Relaxed surfaces of Nb11Tc7O52 (P3)

Miller indices refer to the conventional cell with roughly a = 5.5 Å, c = 45.9 Å. A slab's termination, or an adsorbate's site, needn't be the most stable one. Unless it was free, the lattice is the bulk crystal's, which may come from another functional.

A (0001) slab (11 Nb, 52 O and 7 Tc atoms), relaxed in r2SCAN with the first 58 atoms held:
70
Lattice="5.5301 0 0 -2.7651 4.7892 0 0 0 58.2187" pbc="T T F"
O 3.95 0.075 12.223
O 0.855 1.331 12.223
O 3.49 3.383 12.223
O 0 3.193 14.6
Tc 0 3.193 16.268
O -0.29 1.583 16.824
O 1.539 3.747 16.824
O -1.249 4.249 16.824
Nb 0 0 18.411
O 3.972 0.54 19.181
O 1.246 1.079 19.181
O 3.077 3.17 19.181
Nb 2.765 1.596 20.457
O 2.457 0.001 21.463
O 4.3 2.128 21.463
O 1.537 2.66 21.463
Nb 0 3.193 22.453
O 0.295 1.622 23.751
O -1.508 3.723 23.751
O 1.213 4.234 23.751
Nb 0 0 24.51
O 1.479 0.604 26.128
O 4.267 0.979 26.128
O 2.549 3.206 26.128
Tc 2.765 1.596 26.694
O 0 3.193 28.033
O 2.765 1.596 28.382
Tc 0 3.193 29.715
O -0.208 1.582 30.286
O 1.499 3.818 30.286
O -1.291 4.179 30.286
Nb 0 0 31.884
O 3.983 0.561 32.658
O 1.259 1.059 32.658
O 3.053 3.169 32.658
Nb 2.765 1.596 33.938
O 2.463 0.001 34.945
O 4.298 2.132 34.945
O 1.534 2.656 34.945
Nb 0 3.193 35.935
O 0.294 1.622 37.233
O -1.508 3.724 37.233
O 1.214 4.233 37.233
Nb 0 0 37.993
O 1.48 0.602 39.611
O 4.268 0.981 39.611
O 2.547 3.206 39.611
Tc 2.765 1.596 40.177
O 0 3.193 41.541
O 2.765 1.596 41.864
Tc 0 3.193 43.223
O -0.254 1.587 43.792
O 1.518 3.776 43.792
O -1.264 4.216 43.792
Nb 0 0 45.384
O 3.95 0.481 46.155
O 1.207 1.128 46.155
O 3.139 3.18 46.155
O 1.583 0.006 7.392
O 4.733 1.368 7.392
O 1.979 3.415 7.392
Tc 0 0 7.946
O 0 0 9.806
Tc 0 0 11.666
Nb 2.765 1.596 47.435
O 2.206 0.096 48.453
O 4.344 1.863 48.453
O 1.745 2.831 48.453
Nb 0 3.193 49.132
O 0 3.193 50.829

A (0001) slab (11 Nb, 52 O and 7 Tc atoms), relaxed in r2SCAN with the first 58 atoms held:
70
Lattice="5.5301 0 0 -2.7651 4.7892 0 0 0 58.5032" pbc="T T F"
O 3.972 0.54 11.972
O 1.246 1.079 11.972
O 3.077 3.17 11.972
Nb 2.765 1.596 13.247
O 2.457 0.001 14.254
O 4.3 2.128 14.254
O 1.537 2.66 14.254
Nb 0 3.193 15.243
O 0.295 1.622 16.541
O -1.508 3.723 16.541
O 1.213 4.234 16.541
Nb 0 0 17.301
O 1.479 0.604 18.919
O 4.267 0.979 18.919
O 2.549 3.206 18.919
Tc 2.765 1.596 19.485
O 0 3.193 20.823
O 2.765 1.596 21.173
Tc 0 3.193 22.506
O -0.208 1.582 23.077
O 1.499 3.818 23.077
O -1.291 4.179 23.077
Nb 0 0 24.675
O 3.983 0.561 25.448
O 1.259 1.059 25.448
O 3.053 3.169 25.448
Nb 2.765 1.596 26.728
O 2.463 0.001 27.735
O 4.298 2.132 27.735
O 1.534 2.656 27.735
Nb 0 3.193 28.725
O 0.294 1.622 30.024
O -1.508 3.724 30.024
O 1.214 4.233 30.024
Nb 0 0 30.783
O 1.48 0.602 32.401
O 4.268 0.981 32.401
O 2.547 3.206 32.401
Tc 2.765 1.596 32.967
O 0 3.193 34.332
O 2.765 1.596 34.654
Tc 0 3.193 36.013
O -0.254 1.587 36.583
O 1.518 3.776 36.583
O -1.264 4.216 36.583
Nb 0 0 38.175
O 3.95 0.481 38.945
O 1.207 1.128 38.945
O 3.139 3.18 38.945
Nb 2.765 1.596 40.217
O 2.209 0.095 41.242
O 4.343 1.865 41.242
O 1.743 2.829 41.242
Nb 0 3.193 41.918
O 0 3.193 43.619
O 1.581 0.07 46.28
O 4.679 1.335 46.28
O 2.035 3.385 46.28
O 0 3.193 7.383
Tc 0 3.193 9.055
O -0.292 1.585 9.61
O 1.539 3.744 9.61
O -1.246 4.25 9.61
Nb 0 0 11.207
Tc 0 0 46.837
O 0 0 48.697
Tc 0 0 50.556
O 3.947 0.001 51.11
O 0.793 1.371 51.11
O 3.556 3.417 51.11
